Relaxed surfaces of HfSnPt6 (P4/mmm)

Miller indices refer to the conventional cell with roughly a = 5.7 Å, c = 4.0 Å. A slab's termination, or an adsorbate's site, needn't be the most stable one. Unless it was free, the lattice is the bulk crystal's, which may come from another functional.

A (100) slab (4 Hf, 24 Pt and 4 Sn atoms), relaxed in r2SCAN:
32
Lattice="5.6819 0 0 0 8.0327 0 0 0 26.3639" pbc="T T F"
Pt 0 0 7.671
Sn 2.841 0 7.659
Pt 1.393 1.987 8.969
Pt 4.289 1.987 8.969
Pt 1.393 6.045 8.969
Pt 4.289 6.045 8.969
Hf 0 4.016 10.248
Pt 2.841 4.016 10.167
Hf 0 0 10.306
Pt 2.841 0 10.573
Pt 1.394 2.066 11.754
Pt 4.288 2.066 11.754
Pt 1.394 5.967 11.754
Pt 4.288 5.967 11.754
Sn 2.841 4.016 13.077
Pt 0 0 13.167
Pt 0 4.016 13.197
Sn 2.841 0 13.287
Pt 1.394 1.95 14.61
Pt 4.288 1.95 14.61
Pt 1.394 6.083 14.61
Pt 4.288 6.083 14.61
Pt 2.841 4.016 15.791
Hf 0 0 16.116
Hf 0 4.016 16.058
Pt 2.841 0 16.197
Pt 1.393 2.029 17.395
Pt 4.289 2.029 17.395
Pt 1.393 6.004 17.395
Pt 4.289 6.004 17.395
Pt 0 4.016 18.693
Sn 2.841 4.016 18.705

A (100) slab with H added as an adsorbate (1 H, 8 Hf, 48 Pt and 8 Sn atoms), relaxed in r2SCAN with the first 36 atoms held:
65
Lattice="5.6819 8.0327 0 -5.6819 8.0327 0 0 0 26.3639" pbc="T T F"
Pt 0 0 6.421
Sn -2.841 8.033 6.409
Pt 0 8.033 6.421
Sn 2.841 8.033 6.409
Pt -1.393 1.987 7.719
Pt 1.393 1.987 7.719
Pt -1.393 6.045 7.719
Pt 1.393 6.045 7.719
Pt -1.393 10.02 7.719
Pt 1.393 10.02 7.719
Pt -1.393 14.078 7.719
Pt 1.393 14.078 7.719
Pt -2.841 4.016 8.917
Pt 2.841 4.016 8.917
Hf 0 4.016 8.998
Hf 0 12.049 8.998
Hf 0 0 9.056
Hf 0 8.033 9.056
Pt -2.841 8.033 9.323
Pt 2.841 8.033 9.323
Pt -1.394 2.066 10.504
Pt 1.394 2.066 10.504
Pt -1.394 5.967 10.504
Pt 1.394 5.967 10.504
Pt -1.394 10.099 10.504
Pt 1.394 10.099 10.504
Pt -1.394 13.999 10.504
Pt 1.394 13.999 10.504
Sn -2.841 4.016 11.827
Sn 2.841 4.016 11.827
Pt 0 0 11.917
Pt 0 4.016 11.947
Pt 0 8.033 11.917
Pt 0 12.049 11.947
Sn -2.841 8.033 12.037
Sn 2.841 8.033 12.037
Pt -4.285 6.075 13.36
Pt -1.394 6.076 13.36
Pt 1.394 6.076 13.36
Pt 4.285 6.075 13.36
Pt -4.293 9.989 13.364
Pt -1.398 9.986 13.359
Pt 1.398 9.986 13.359
Pt 4.293 9.989 13.364
Pt -2.826 4.007 14.563
Pt 2.826 4.007 14.563
Hf 0 4.02 14.81
Hf 0 12.05 14.803
Hf 0 16.056 14.834
Pt -2.844 8.031 14.938
Hf 0 8.035 14.853
Pt 2.844 8.031 14.938
Pt -1.396 6.018 16.141
Pt 1.396 6.018 16.141
Pt -1.389 10.06 16.141
Pt 1.389 10.06 16.141
Pt -1.387 14.041 16.138
Pt 1.387 14.041 16.138
Pt -1.424 2.03 16.184
Pt 1.424 2.03 16.184
H 0 1.36 17.01
Pt 0 4.075 17.437
Pt 0 12.051 17.44
Sn -2.861 4.051 17.464
Sn 2.861 4.051 17.464

A (100) slab with H added as an adsorbate (1 H, 8 Hf, 48 Pt and 8 Sn atoms), relaxed in r2SCAN with the first 36 atoms held:
65
Lattice="5.6819 8.0327 0 -5.6819 8.0327 0 0 0 26.3639" pbc="T T F"
Pt 0 0 6.421
Sn -2.841 8.033 6.409
Pt 0 8.033 6.421
Sn 2.841 8.033 6.409
Pt -1.393 1.987 7.719
Pt 1.393 1.987 7.719
Pt -1.393 6.045 7.719
Pt 1.393 6.045 7.719
Pt -1.393 10.02 7.719
Pt 1.393 10.02 7.719
Pt -1.393 14.078 7.719
Pt 1.393 14.078 7.719
Pt -2.841 4.016 8.917
Pt 2.841 4.016 8.917
Hf 0 4.016 8.998
Hf 0 12.049 8.998
Hf 0 0 9.056
Hf 0 8.033 9.056
Pt -2.841 8.033 9.323
Pt 2.841 8.033 9.323
Pt -1.394 2.066 10.504
Pt 1.394 2.066 10.504
Pt -1.394 5.967 10.504
Pt 1.394 5.967 10.504
Pt -1.394 10.099 10.504
Pt 1.394 10.099 10.504
Pt -1.394 13.999 10.504
Pt 1.394 13.999 10.504
Sn -2.841 4.016 11.827
Sn 2.841 4.016 11.827
Pt 0 0 11.917
Pt 0 4.016 11.947
Pt 0 8.033 11.917
Pt 0 12.049 11.947
Sn -2.841 8.033 12.037
Sn 2.841 8.033 12.037
Pt -4.289 6.08 13.362
Pt -1.388 6.084 13.361
Pt 1.402 6.067 13.359
Pt 4.286 6.076 13.358
Pt -4.274 9.989 13.362
Pt -1.377 9.991 13.377
Pt 1.396 9.986 13.356
Pt 4.295 9.982 13.36
Pt -2.835 4.017 14.543
Pt -2.806 12.031 14.573
Hf 0.008 4.017 14.805
Hf 0.011 12.058 14.8
Pt -2.845 8.021 14.944
Hf -0.002 8.035 14.856
Pt 2.834 8.036 14.938
Hf 5.681 8.032 14.857
Pt -1.395 2.029 16.143
Pt 1.378 2.018 16.147
Pt -1.389 6.004 16.141
Pt 1.384 6.017 16.138
Pt 1.417 10.086 16.132
Pt -1.399 14.049 16.139
Pt -1.421 10.013 16.206
Pt 1.391 14.038 16.152
Pt 0.002 4.02 17.442
Sn 2.808 4.052 17.445
Pt -0.006 12.066 17.428
Sn -2.82 4.043 17.458
H -0.875 9.4 17.554

A (100) slab with OH added as an adsorbate (1 H, 8 Hf, 1 O, 48 Pt and 8 Sn atoms), relaxed in r2SCAN with the first 36 atoms held:
66
Lattice="5.6819 8.0327 0 -5.6819 8.0327 0 0 0 26.3639" pbc="T T F"
Pt 0 0 6.421
Sn -2.841 8.033 6.409
Pt 0 8.033 6.421
Sn 2.841 8.033 6.409
Pt -1.393 1.987 7.719
Pt 1.393 1.987 7.719
Pt -1.393 6.045 7.719
Pt 1.393 6.045 7.719
Pt -1.393 10.02 7.719
Pt 1.393 10.02 7.719
Pt -1.393 14.078 7.719
Pt 1.393 14.078 7.719
Pt -2.841 4.016 8.917
Pt 2.841 4.016 8.917
Hf 0 4.016 8.998
Hf 0 12.049 8.998
Hf 0 0 9.056
Hf 0 8.033 9.056
Pt -2.841 8.033 9.323
Pt 2.841 8.033 9.323
Pt -1.394 2.066 10.504
Pt 1.394 2.066 10.504
Pt -1.394 5.967 10.504
Pt 1.394 5.967 10.504
Pt -1.394 10.099 10.504
Pt 1.394 10.099 10.504
Pt -1.394 13.999 10.504
Pt 1.394 13.999 10.504
Sn -2.841 4.016 11.827
Sn 2.841 4.016 11.827
Pt 0 0 11.917
Pt 0 4.016 11.947
Pt 0 8.033 11.917
Pt 0 12.049 11.947
Sn -2.841 8.033 12.037
Sn 2.841 8.033 12.037
Pt -4.283 9.989 13.348
Pt 4.283 9.989 13.348
Pt -4.283 6.075 13.354
Pt -1.389 6.063 13.369
Pt 1.389 6.063 13.369
Pt 4.283 6.075 13.354
Pt -1.376 9.978 13.366
Pt 1.376 9.978 13.366
Pt -2.814 12.027 14.57
Pt 2.814 12.027 14.57
Hf 0 4 14.796
Hf 0 12.097 14.795
Hf 0 0.006 14.858
Pt -2.836 8.04 14.914
Pt 2.836 8.04 14.914
Hf 0 8.042 14.962
Pt -1.359 2.015 16.143
Pt 1.359 2.015 16.143
Pt -1.406 5.961 16.126
Pt 1.406 5.961 16.126
Pt -1.4 14.076 16.139
Pt 1.4 14.076 16.139
Pt -1.526 10.19 16.158
Pt 1.526 10.19 16.158
O 0 8.694 16.953
Pt 0 12.156 17.444
Pt 0 4.006 17.458
Sn -2.806 4.095 17.505
Sn 2.806 4.095 17.505
H 0 8.154 17.754

A (100) slab with OH added as an adsorbate (1 H, 8 Hf, 1 O, 48 Pt and 8 Sn atoms), relaxed in r2SCAN with the first 36 atoms held:
66
Lattice="5.6819 8.0327 0 -5.6819 8.0327 0 0 0 26.3639" pbc="T T F"
Pt 0 0 6.421
Sn -2.841 8.033 6.409
Pt 0 8.033 6.421
Sn 2.841 8.033 6.409
Pt -1.393 1.987 7.719
Pt 1.393 1.987 7.719
Pt -1.393 6.045 7.719
Pt 1.393 6.045 7.719
Pt -1.393 10.02 7.719
Pt 1.393 10.02 7.719
Pt -1.393 14.078 7.719
Pt 1.393 14.078 7.719
Pt -2.841 4.016 8.917
Pt 2.841 4.016 8.917
Hf 0 4.016 8.998
Hf 0 12.049 8.998
Hf 0 0 9.056
Hf 0 8.033 9.056
Pt -2.841 8.033 9.323
Pt 2.841 8.033 9.323
Pt -1.394 2.066 10.504
Pt 1.394 2.066 10.504
Pt -1.394 5.967 10.504
Pt 1.394 5.967 10.504
Pt -1.394 10.099 10.504
Pt 1.394 10.099 10.504
Pt -1.394 13.999 10.504
Pt 1.394 13.999 10.504
Sn -2.841 4.016 11.827
Sn 2.841 4.016 11.827
Pt 0 0 11.917
Pt 0 4.016 11.947
Pt 0 8.033 11.917
Pt 0 12.049 11.947
Sn -2.841 8.033 12.037
Sn 2.841 8.033 12.037
Pt 1.387 6.061 13.349
Pt 1.387 10.004 13.349
Pt -1.361 1.937 13.365
Pt -4.279 6.056 13.367
Pt -1.405 6.079 13.357
Pt -4.279 10.009 13.367
Pt -1.405 9.986 13.357
Pt -1.361 14.129 13.365
Pt -2.801 3.981 14.571
Pt -2.801 12.084 14.571
Hf 0.001 4.036 14.801
Pt 2.786 8.033 14.839
Hf 0.001 12.029 14.801
Pt -2.874 8.033 14.945
Hf -0.022 8.033 14.861
Hf -5.678 8.033 14.982
Pt 1.44 2.104 16.126
Pt 1.359 6.025 16.139
Pt 4.2 5.963 16.141
Pt 1.359 10.04 16.139
Pt 4.2 10.102 16.141
Pt 1.44 13.962 16.126
Pt -1.396 6.024 16.152
Pt -1.396 10.042 16.152
O 4.967 8.033 16.978
Pt 0.01 4.051 17.45
Pt 0.01 12.014 17.45
Sn -2.83 4.028 17.49
Sn -2.83 12.038 17.49
H 5.635 8.033 17.68

A (201) slab (4 Hf, 24 Pt and 4 Sn atoms), relaxed in r2SCAN:
32
Lattice="5.6819 0 0 0 9.8392 0 0 0 22.0037" pbc="T T F"
Sn 2.841 8.207 7.386
Pt 1.42 0.879 7.538
Pt 4.262 0.879 7.538
Pt 0 8.191 7.542
Hf 0 3.309 7.61
Pt 2.841 3.261 7.579
Pt 1.389 5.737 7.566
Pt 4.293 5.737 7.566
Pt 0 1.632 9.835
Sn 2.841 1.62 9.777
Pt 1.396 4.136 9.844
Pt 4.286 4.136 9.844
Hf 0 6.574 9.757
Pt 2.841 6.565 9.909
Pt 1.391 8.994 9.86
Pt 4.29 8.994 9.86
Pt 1.391 7.401 12.143
Pt 4.29 7.401 12.143
Pt 2.841 9.83 12.095
Pt 1.396 2.42 12.16
Pt 4.286 2.42 12.16
Pt 0 4.923 12.169
Sn 2.841 4.936 12.227
Hf 0 9.821 12.247
Pt 1.389 0.818 14.438
Pt 4.293 0.818 14.438
Hf 0 3.246 14.394
Pt 2.841 3.294 14.424
Pt 1.42 5.677 14.465
Pt 4.262 5.677 14.465
Pt 0 8.204 14.462
Sn 2.841 8.188 14.617

A (201) slab with H added as an adsorbate (1 H, 8 Hf, 48 Pt and 8 Sn atoms), relaxed in r2SCAN with the first 32 atoms held:
65
Lattice="5.6819 9.8392 0 -5.6819 9.8392 0 0 0 22.0037" pbc="T T F"
Sn -2.841 8.207 6.136
Sn 2.841 8.207 6.136
Pt -1.389 5.737 6.316
Pt 1.389 5.737 6.316
Pt 0 8.191 6.292
Pt -4.262 10.718 6.288
Pt -1.42 10.718 6.288
Pt 1.42 10.718 6.288
Pt 4.262 10.718 6.288
Pt -2.841 13.101 6.329
Pt 2.841 13.101 6.329
Pt -1.389 15.577 6.316
Pt 1.389 15.577 6.316
Pt 0 18.031 6.292
Hf 0 3.309 6.36
Hf 0 13.149 6.36
Hf 0 6.574 8.507
Sn -2.841 11.459 8.527
Sn 2.841 11.459 8.527
Hf 0 16.413 8.507
Pt 0 1.632 8.585
Pt -1.396 4.136 8.594
Pt 1.396 4.136 8.594
Pt -4.29 8.994 8.61
Pt -1.391 8.994 8.61
Pt 1.391 8.994 8.61
Pt 4.29 8.994 8.61
Pt 0 11.472 8.585
Pt -1.396 13.975 8.594
Pt 1.396 13.975 8.594
Pt -2.841 6.565 8.659
Pt 2.841 6.565 8.659
Pt -2.842 9.832 10.843
Pt 2.837 9.838 10.842
Pt -1.406 2.436 10.913
Pt 1.39 2.427 10.906
Pt -0.014 4.926 10.925
Pt -1.401 7.394 10.908
Pt 1.387 7.402 10.888
Pt -1.395 12.259 10.911
Pt 1.404 12.285 10.925
Pt -0.012 14.766 10.916
Pt -1.397 17.247 10.894
Pt 1.387 17.245 10.893
Sn -2.84 4.937 10.981
Sn 2.837 4.94 10.968
Hf 0 9.825 10.993
Hf -0.005 19.664 10.992
Hf 0.027 3.237 13.127
Hf -0.02 13.091 13.14
Pt 1.43 5.683 13.212
Pt 0.017 8.214 13.209
Pt -4.299 10.667 13.187
Pt -1.393 10.66 13.187
Pt 1.381 10.66 13.188
Pt 4.296 10.659 13.189
Pt -2.848 13.136 13.174
Pt 2.812 13.105 13.227
Pt -1.431 15.52 13.213
Pt 1.389 15.534 13.187
Pt -0.007 18.052 13.208
Pt -1.403 5.74 13.251
Sn -2.843 8.219 13.364
Sn 2.841 8.2 13.365
H -1.901 4.358 14.25

A (201) slab with H added as an adsorbate (1 H, 8 Hf, 48 Pt and 8 Sn atoms), relaxed in r2SCAN with the first 32 atoms held:
65
Lattice="5.6819 9.8392 0 -5.6819 9.8392 0 0 0 22.0037" pbc="T T F"
Sn -2.841 8.207 6.136
Sn 2.841 8.207 6.136
Pt -1.389 5.737 6.316
Pt 1.389 5.737 6.316
Pt 0 8.191 6.292
Pt -4.262 10.718 6.288
Pt -1.42 10.718 6.288
Pt 1.42 10.718 6.288
Pt 4.262 10.718 6.288
Pt -2.841 13.101 6.329
Pt 2.841 13.101 6.329
Pt -1.389 15.577 6.316
Pt 1.389 15.577 6.316
Pt 0 18.031 6.292
Hf 0 3.309 6.36
Hf 0 13.149 6.36
Hf 0 6.574 8.507
Sn -2.841 11.459 8.527
Sn 2.841 11.459 8.527
Hf 0 16.413 8.507
Pt 0 1.632 8.585
Pt -1.396 4.136 8.594
Pt 1.396 4.136 8.594
Pt -4.29 8.994 8.61
Pt -1.391 8.994 8.61
Pt 1.391 8.994 8.61
Pt 4.29 8.994 8.61
Pt 0 11.472 8.585
Pt -1.396 13.975 8.594
Pt 1.396 13.975 8.594
Pt -2.841 6.565 8.659
Pt 2.841 6.565 8.659
Pt -2.841 9.836 10.841
Pt 2.841 9.834 10.843
Pt -1.403 2.433 10.915
Pt 1.393 2.427 10.909
Pt -0.01 4.928 10.926
Pt -1.394 7.398 10.9
Pt 1.389 7.404 10.891
Pt -1.393 12.266 10.909
Pt 1.403 12.272 10.915
Pt 0.01 14.767 10.926
Pt -1.389 17.243 10.891
Pt 1.394 17.237 10.9
Sn -2.841 4.94 10.981
Sn 2.841 4.942 10.969
Hf 0.002 9.825 10.995
Hf -0.002 19.664 10.995
Hf 0.022 3.246 13.133
Hf -0.022 13.085 13.133
Pt 1.423 5.683 13.213
Pt 0.009 8.214 13.211
Pt -4.296 10.671 13.188
Pt -1.386 10.671 13.188
Pt 1.385 10.664 13.19
Pt 4.297 10.664 13.19
Pt -2.841 13.141 13.175
Pt 2.841 13.112 13.217
Pt -1.423 15.522 13.213
Pt -0.009 18.053 13.211
Pt -1.404 5.705 13.255
Sn -2.841 8.239 13.334
Pt 1.404 15.544 13.255
Sn 2.841 8.2 13.356
H 2.841 14.711 14.167

A (201) slab with OH added as an adsorbate (1 H, 8 Hf, 1 O, 48 Pt and 8 Sn atoms), relaxed in r2SCAN with the first 32 atoms held:
66
Lattice="5.6819 9.8392 0 -5.6819 9.8392 0 0 0 22.0037" pbc="T T F"
Sn -2.841 8.207 6.136
Sn 2.841 8.207 6.136
Pt -1.389 5.737 6.316
Pt 1.389 5.737 6.316
Pt 0 8.191 6.292
Pt -4.262 10.718 6.288
Pt -1.42 10.718 6.288
Pt 1.42 10.718 6.288
Pt 4.262 10.718 6.288
Pt -2.841 13.101 6.329
Pt 2.841 13.101 6.329
Pt -1.389 15.577 6.316
Pt 1.389 15.577 6.316
Pt 0 18.031 6.292
Hf 0 3.309 6.36
Hf 0 13.149 6.36
Hf 0 6.574 8.507
Sn -2.841 11.459 8.527
Sn 2.841 11.459 8.527
Hf 0 16.413 8.507
Pt 0 1.632 8.585
Pt -1.396 4.136 8.594
Pt 1.396 4.136 8.594
Pt -4.29 8.994 8.61
Pt -1.391 8.994 8.61
Pt 1.391 8.994 8.61
Pt 4.29 8.994 8.61
Pt 0 11.472 8.585
Pt -1.396 13.975 8.594
Pt 1.396 13.975 8.594
Pt -2.841 6.565 8.659
Pt 2.841 6.565 8.659
Pt -2.838 9.834 10.842
Pt 2.838 9.835 10.842
Pt -1.382 2.43 10.911
Pt 1.383 2.429 10.911
Pt 0 4.905 10.923
Pt -1.386 7.404 10.889
Pt 1.386 7.404 10.89
Pt -1.397 12.255 10.899
Pt 1.397 12.255 10.899
Pt 0 14.763 10.911
Pt -1.393 17.242 10.89
Pt 1.393 17.241 10.89
Sn -2.833 4.934 10.964
Sn 2.833 4.934 10.964
Hf 0 9.824 10.994
Hf 0 19.671 10.982
Pt -2.834 13.149 13.142
Hf 0 13.091 13.139
Pt 2.834 13.149 13.142
Pt -1.434 5.708 13.186
Pt 1.434 5.707 13.186
Pt 0 8.217 13.21
Pt -4.284 10.649 13.159
Pt 4.284 10.649 13.159
Pt -1.39 10.668 13.183
Pt 1.389 10.668 13.184
Pt -1.413 15.521 13.21
Pt 1.412 15.521 13.21
Pt -0.001 18.037 13.204
Sn -2.843 8.194 13.349
Sn 2.842 8.194 13.349
Hf 0 3.253 13.549
O -0.003 3.216 15.431
H -0.04 3.191 16.383

A (201) slab (8 Hf, 48 Pt and 8 Sn atoms), relaxed in r2SCAN with the first 32 atoms held:
64
Lattice="5.6819 9.8392 0 -5.6819 9.8392 0 0 0 22.0037" pbc="T T F"
Sn -2.841 8.207 6.136
Sn 2.841 8.207 6.136
Pt -1.389 5.737 6.316
Pt 1.389 5.737 6.316
Pt 0 8.191 6.292
Pt -4.262 10.718 6.288
Pt -1.42 10.718 6.288
Pt 1.42 10.718 6.288
Pt 4.262 10.718 6.288
Pt -2.841 13.101 6.329
Pt 2.841 13.101 6.329
Pt -1.389 15.577 6.316
Pt 1.389 15.577 6.316
Pt 0 18.031 6.292
Hf 0 3.309 6.36
Hf 0 13.149 6.36
Hf 0 6.574 8.507
Sn -2.841 11.459 8.527
Sn 2.841 11.459 8.527
Hf 0 16.413 8.507
Pt 0 1.632 8.585
Pt -1.396 4.136 8.594
Pt 1.396 4.136 8.594
Pt -4.29 8.994 8.61
Pt -1.391 8.994 8.61
Pt 1.391 8.994 8.61
Pt 4.29 8.994 8.61
Pt 0 11.472 8.585
Pt -1.396 13.975 8.594
Pt 1.396 13.975 8.594
Pt -2.841 6.565 8.659
Pt 2.841 6.565 8.659
Pt -2.841 9.826 10.846
Pt 2.841 9.827 10.846
Pt -1.397 2.419 10.909
Pt 0 4.921 10.919
Pt -1.392 7.4 10.895
Pt 1.392 7.4 10.895
Pt -4.284 12.257 10.908
Pt -1.396 12.258 10.909
Pt 1.397 12.258 10.909
Pt 0 14.762 10.92
Pt -1.391 17.24 10.893
Pt 1.391 17.239 10.894
Sn -2.841 4.936 10.976
Sn 2.841 4.936 10.976
Hf 0 9.819 10.999
Hf 0 19.66 10.999
Hf 0 3.247 13.145
Hf 0 13.087 13.143
Pt -1.419 5.673 13.215
Pt 1.419 5.673 13.215
Pt 0 8.202 13.213
Pt -4.292 10.659 13.189
Pt -1.39 10.659 13.187
Pt 1.389 10.659 13.188
Pt 4.292 10.66 13.188
Pt -2.84 13.134 13.174
Pt 2.84 13.134 13.174
Pt -1.422 15.519 13.214
Pt 1.421 15.518 13.214
Pt -0.001 18.043 13.211
Sn -2.841 8.189 13.365
Sn 2.84 8.189 13.366
